Relaxed structures from a DFT study of the gas-phase protolysis RhF6 + HI → RhF5I + HF

They can include metastable forms and fragments. Learned potentials proposed many of the starting structures.

A free molecule (5 F, 1 I and 1 Rh atoms, doublet), relaxed in ωB97X-D3(BJ):
7
pbc="F F F"
Rh -0.156 0.033 0.047
F -0.261 1.053 -1.454
F 0.488 1.504 0.997
F -0.726 -1.452 -0.927
F -1.871 0.405 0.56
F 0.167 -1.034 1.483
I 2.359 -0.51 -0.706

A free molecule (5 F, 1 I and 1 Rh atoms, quartet), relaxed in ωB97X-D3(BJ):
7
pbc="F F F"
Rh -0.151 0.032 0.053
F -0.443 1.026 -1.498
F 0.559 1.5 0.858
F -0.651 -1.478 -0.827
F -1.845 0.388 0.642
F 0.204 -0.981 1.58
I 2.327 -0.486 -0.807

An intermediate (6 F, 1 H, 1 I and 1 Rh atoms, quartet), relaxed in ωB97X-D3(BJ):
9
pbc="F F F"
Rh -0.275 -0.189 0.053
F -0.131 -0.869 -1.947
F -0.114 0.294 1.89
F 0.776 1.415 -0.374
F -1.776 0.885 -0.024
F -1.205 -1.71 0.455
F 1.357 -1.168 -0.11
I 0.669 2.624 1.717
H 0.699 -1.282 -1.66

The reactants' complex (6 F, 1 H, 1 I and 1 Rh atoms, quartet), relaxed in ωB97X-D3(BJ):
9
pbc="F F F"
Rh 0.094 0.75 -0.513
F 0.182 -0.328 -1.967
F -0.013 1.642 1.062
F 1.156 2.019 -1.272
F -1.389 1.611 -1.169
F -1.029 -0.637 0.32
F 1.608 -0.18 0.192
I 0.422 -2.126 1.5
H -1.03 -2.752 1.847
